Relaxed structures from a DFT study of the reaction SiH3CH3(g) → SiH2CH3* + H* (dissociative adsorption; SiH2CH3 goes to the Ge rest atom and H to the Ge adatom) at an adatom and the nearest rest atom (bare Ge and bare Ge) on clean Ge(111)-2×2 with adatoms

They can include metastable forms and reference structures, such as a clean host or a free molecule. Learned potentials proposed many of the starting structures, and made any amorphous part.

A slab (CGe99H18Si), relaxed in r2SCAN+rVV10 with the first 36 atoms held:
119
Lattice="13.8573 0 0 6.9286 12.0007 0 0 0 30" pbc="T T F"
H 0 0 6
H 6.929 0 6
H 3.464 2 6
H 10.393 2 6
H 6.929 4 6
H 13.857 4 6
H 3.464 6 6
H 10.393 6 6
H 6.929 8.001 6
H 13.857 8.001 6
H 10.393 10.001 6
H 17.322 10.001 6
Ge 0 0 7.54
Ge 6.929 0 7.54
Ge 3.464 2 7.54
Ge 10.393 2 7.54
Ge 6.929 4 7.54
Ge 13.857 4 7.54
Ge 3.464 6 7.54
Ge 10.393 6 7.54
Ge 6.929 8.001 7.54
Ge 13.857 8.001 7.54
Ge 10.393 10.001 7.54
Ge 17.322 10.001 7.54
Ge 2.309 0 8.357
Ge 9.238 0 8.357
Ge 5.774 2 8.357
Ge 12.703 2 8.357
Ge 2.309 4 8.357
Ge 9.238 4 8.357
Ge 5.774 6 8.357
Ge 12.703 6 8.357
Ge 9.238 8.001 8.357
Ge 16.167 8.001 8.357
Ge 5.774 10.001 8.357
Ge 12.703 10.001 8.357
Ge 2.305 0.009 10.807
Ge 5.774 2.001 10.76
Ge 12.712 2.001 10.808
Ge 2.305 3.994 10.808
Ge 9.234 4.009 10.807
Ge 5.783 6.001 10.808
Ge 12.703 6.001 10.76
Ge 9.234 7.993 10.808
Ge 16.162 8.009 10.807
Ge 5.774 10.001 10.76
Ge 12.712 10.002 10.808
Ge 16.163 11.994 10.808
Ge 4.631 0.02 11.595
Ge 8.062 2.001 11.595
Ge 4.631 3.98 11.596
Ge 11.56 4.021 11.594
Ge 14.99 6.001 11.596
Ge 4.631 8.02 11.596
Ge 11.56 7.98 11.596
Ge 8.061 10 11.595
Ge 18.489 11.98 11.595
Ge 1.156 2 11.67
Ge 8.084 6 11.67
Ge 15.013 10.001 11.67
Ge 4.661 0.074 14.046
Ge 8 2.002 14.046
Ge 4.663 3.926 14.047
Ge 11.591 4.076 14.045
Ge 14.927 6.003 14.048
Ge 11.592 7.926 14.047
Ge 18.518 8.075 14.047
Ge 7.998 10.002 14.046
Ge 18.52 11.926 14.046
Ge 1.155 2.002 14.145
Ge 8.083 6.002 14.146
Ge 15.012 10.003 14.145
Ge 10.396 1.999 14.472
Ge 3.466 5.999 14.477
Ge 10.394 9.998 14.472
Ge 0.005 0.007 15.002
Ge 3.458 2 15.002
Ge 6.934 4.006 15.003
Ge 13.862 3.995 15.002
Ge 10.386 6 15.002
Ge 6.932 7.995 15.001
Ge 13.862 8.009 15.004
Ge 17.314 10.001 15.003
Ge 13.861 11.996 15
Ge 10.391 2.022 16.861
Ge 17.313 6.02 16.868
Ge 10.387 10.018 16.863
Ge 6.847 0.149 17.5
Ge 3.633 2.009 17.504
Ge 6.841 3.862 17.506
Ge 13.773 4.152 17.505
Ge 10.561 6.008 17.504
Ge 13.767 7.864 17.506
Ge 6.841 8.152 17.504
Ge 17.489 10.011 17.505
Ge 20.697 11.863 17.503
Ge 9.294 0.102 18.014
Ge 12.596 2.007 18.025
Ge 9.289 3.917 18.033
Ge 16.22 4.099 18.025
Ge 5.665 6.006 18.026
Ge 16.214 7.923 18.036
Ge 9.289 8.097 18.017
Ge 12.594 10.008 18.026
Ge 9.287 11.919 18.03
Ge 5.776 2.001 18.758
Ge 12.702 6.005 18.761
Ge 19.63 10.006 18.762
Ge 10.39 1.994 19.455
Ge 17.321 6.006 19.46
Ge 10.39 10 19.453
H 14.648 10.595 20.405
H 12.099 11.914 21.446
H 8.1 0.701 21.506
Si 14.485 11.331 21.69
C 12.692 11.396 22.201
H 12.284 10.391 22.33
H 15.307 10.636 22.714
H 12.577 11.932 23.145

A slab (CGe99H18Si), relaxed in r2SCAN+rVV10 with the first 36 atoms held:
119
Lattice="13.8573 0 0 6.9286 12.0007 0 0 0 30" pbc="T T F"
H 0 0 6
H 6.929 0 6
H 3.464 2 6
H 10.393 2 6
H 6.929 4 6
H 13.857 4 6
H 3.464 6 6
H 10.393 6 6
H 6.929 8.001 6
H 13.857 8.001 6
H 10.393 10.001 6
H 17.322 10.001 6
Ge 0 0 7.54
Ge 6.929 0 7.54
Ge 3.464 2 7.54
Ge 10.393 2 7.54
Ge 6.929 4 7.54
Ge 13.857 4 7.54
Ge 3.464 6 7.54
Ge 10.393 6 7.54
Ge 6.929 8.001 7.54
Ge 13.857 8.001 7.54
Ge 10.393 10.001 7.54
Ge 17.322 10.001 7.54
Ge 2.309 0 8.357
Ge 9.238 0 8.357
Ge 5.774 2 8.357
Ge 12.703 2 8.357
Ge 2.309 4 8.357
Ge 9.238 4 8.357
Ge 5.774 6 8.357
Ge 12.703 6 8.357
Ge 9.238 8.001 8.357
Ge 16.167 8.001 8.357
Ge 5.774 10.001 8.357
Ge 12.703 10.001 8.357
Ge 2.304 0.009 10.807
Ge 5.773 2.001 10.759
Ge 12.71 2.001 10.808
Ge 9.233 4.009 10.807
Ge 16.161 3.993 10.808
Ge 5.781 6.001 10.808
Ge 12.702 6.001 10.759
Ge 9.233 7.993 10.808
Ge 16.161 8.009 10.807
Ge 12.711 10.002 10.807
Ge 19.63 10.001 10.759
Ge 16.161 11.994 10.808
Ge 4.63 0.021 11.595
Ge 8.06 2 11.595
Ge 4.63 3.98 11.595
Ge 11.559 4.02 11.595
Ge 14.988 6 11.595
Ge 11.56 7.98 11.594
Ge 18.486 8.021 11.596
Ge 8.06 10.001 11.594
Ge 18.487 11.98 11.595
Ge 1.154 2 11.67
Ge 8.082 6 11.669
Ge 15.011 10.001 11.67
Ge 4.66 0.077 14.045
Ge 7.998 2.001 14.046
Ge 4.661 3.927 14.045
Ge 11.59 4.076 14.046
Ge 14.925 6.003 14.046
Ge 11.591 7.927 14.044
Ge 18.516 8.077 14.046
Ge 7.998 10.004 14.044
Ge 18.519 11.926 14.045
Ge 15.01 2.003 14.145
Ge 8.081 6.002 14.144
Ge 15.01 10.003 14.146
Ge 10.395 1.998 14.472
Ge 3.465 5.999 14.473
Ge 10.394 10 14.471
Ge 13.86 0.008 15.002
Ge 3.455 2.001 15.001
Ge 6.932 4.007 15.001
Ge 13.86 3.996 15.003
Ge 10.385 6.002 14.998
Ge 6.931 7.997 14.998
Ge 13.86 8.008 15.004
Ge 17.312 10.002 15.004
Ge 13.86 11.996 15.003
Ge 10.383 2.013 16.863
Ge 17.298 6.018 16.863
Ge 10.384 10.022 16.862
Ge 6.839 0.153 17.505
Ge 3.629 2.012 17.503
Ge 6.836 3.86 17.503
Ge 13.769 4.152 17.507
Ge 10.556 6.011 17.497
Ge 13.763 7.863 17.507
Ge 6.839 8.153 17.498
Ge 17.486 10.011 17.507
Ge 20.694 11.863 17.503
Ge 9.286 0.101 18.028
Ge 12.59 2.006 18.026
Ge 9.286 3.917 18.021
Ge 16.217 4.1 18.033
Ge 5.655 6.007 18.008
Ge 16.211 7.92 18.037
Ge 9.287 8.101 18.015
Ge 12.589 10.008 18.026
Ge 9.284 11.922 18.029
Ge 5.767 2.006 18.765
Ge 12.693 6.004 18.761
Ge 19.63 10.004 18.761
Ge 10.387 2.012 19.458
Ge 3.47 6.004 19.457
Ge 10.384 10.003 19.454
H 7.92 6.063 20.032
H 9.336 5.929 21.076
C 8.25 6.049 21.074
H 7.766 3.347 21.411
H 8.012 7.021 21.509
Si 7.412 4.663 22.005
H 5.935 4.816 21.952
H 7.832 4.662 23.43

A slab (CGe99H18Si), relaxed in r2SCAN+rVV10 with the first 36 atoms held:
119
Lattice="13.8573 0 0 6.9286 12.0007 0 0 0 30" pbc="T T F"
H 0 0 6
H 6.929 0 6
H 3.464 2 6
H 10.393 2 6
H 6.929 4 6
H 13.857 4 6
H 3.464 6 6
H 10.393 6 6
H 6.929 8.001 6
H 13.857 8.001 6
H 10.393 10.001 6
H 17.322 10.001 6
Ge 0 0 7.54
Ge 6.929 0 7.54
Ge 3.464 2 7.54
Ge 10.393 2 7.54
Ge 6.929 4 7.54
Ge 13.857 4 7.54
Ge 3.464 6 7.54
Ge 10.393 6 7.54
Ge 6.929 8.001 7.54
Ge 13.857 8.001 7.54
Ge 10.393 10.001 7.54
Ge 17.322 10.001 7.54
Ge 2.309 0 8.357
Ge 9.238 0 8.357
Ge 5.774 2 8.357
Ge 12.703 2 8.357
Ge 2.309 4 8.357
Ge 9.238 4 8.357
Ge 5.774 6 8.357
Ge 12.703 6 8.357
Ge 9.238 8.001 8.357
Ge 16.167 8.001 8.357
Ge 5.774 10.001 8.357
Ge 12.703 10.001 8.357
Ge 2.302 0.007 10.809
Ge 5.779 1.999 10.757
Ge 12.699 2 10.806
Ge 9.24 4.005 10.807
Ge 16.159 3.993 10.809
Ge 5.783 6.005 10.809
Ge 12.7 5.997 10.759
Ge 9.235 7.999 10.81
Ge 16.164 8.003 10.809
Ge 12.711 9.997 10.808
Ge 19.629 10.005 10.76
Ge 16.169 11.996 10.807
Ge 4.632 0.018 11.589
Ge 8.059 1.999 11.591
Ge 4.632 3.979 11.587
Ge 11.563 4.025 11.607
Ge 14.986 5.999 11.603
Ge 4.632 8.022 11.6
Ge 11.56 7.978 11.601
Ge 8.057 10.002 11.603
Ge 18.492 11.975 11.607
Ge 15.001 2 11.658
Ge 8.088 5.999 11.659
Ge 15.017 9.999 11.658
Ge 4.667 0.057 14.043
Ge 8.056 1.999 14.029
Ge 4.666 3.941 14.041
Ge 11.578 4.05 14.048
Ge 18.507 11.951 14.048
Ge 14.969 2 14.129
Ge 8.102 6.019 14.131
Ge 14.917 5.988 14.061
Ge 11.584 7.914 14.057
Ge 18.514 8.089 14.057
Ge 7.99 10.014 14.062
Ge 15.031 9.982 14.13
Ge 17.319 6.008 14.47
Ge 10.389 9.989 14.479
Ge 10.412 1.999 14.589
Ge 3.434 1.998 14.919
Ge 6.958 4.004 14.947
Ge 13.888 11.993 14.948
Ge 13.845 0.008 15.031
Ge 13.846 3.991 15.031
Ge 10.392 5.985 15.021
Ge 6.931 7.993 15
Ge 13.86 8.007 15.002
Ge 17.32 10.015 15.023
Ge 10.387 2.001 16.942
Ge 17.279 6.038 16.871
Ge 10.354 9.986 16.879
Ge 3.385 2.006 17.42
Ge 7.026 4.059 17.457
Ge 13.69 4.079 17.541
Ge 10.532 5.949 17.526
Ge 13.761 7.84 17.51
Ge 6.839 8.168 17.508
Ge 17.461 10.064 17.53
Ge 13.961 11.946 17.457
Ge 20.62 11.927 17.541
Ge 5.783 1.999 17.802
Ge 5.625 6.042 18.041
Ge 16.208 7.951 18.023
Ge 9.284 8.059 18.026
Ge 16.148 4.156 18.05
Ge 12.557 9.965 18.052
Ge 9.218 11.855 18.064
Ge 9.4 0.176 18.268
Ge 12.479 2 18.266
Ge 9.4 3.83 18.256
Ge 12.685 5.992 18.754
Ge 19.617 10.009 18.754
Ge 17.299 6.026 19.485
Ge 10.373 9.978 19.497
H 5.628 1.996 19.685
Ge 10.41 2 19.997
H 7.707 3.94 20.852
H 7.286 0.937 21.054
Si 6.239 1.981 21.104
H 6.07 4.427 21.332
C 6.855 3.684 21.486
H 5.094 1.554 21.943
H 7.179 3.736 22.528
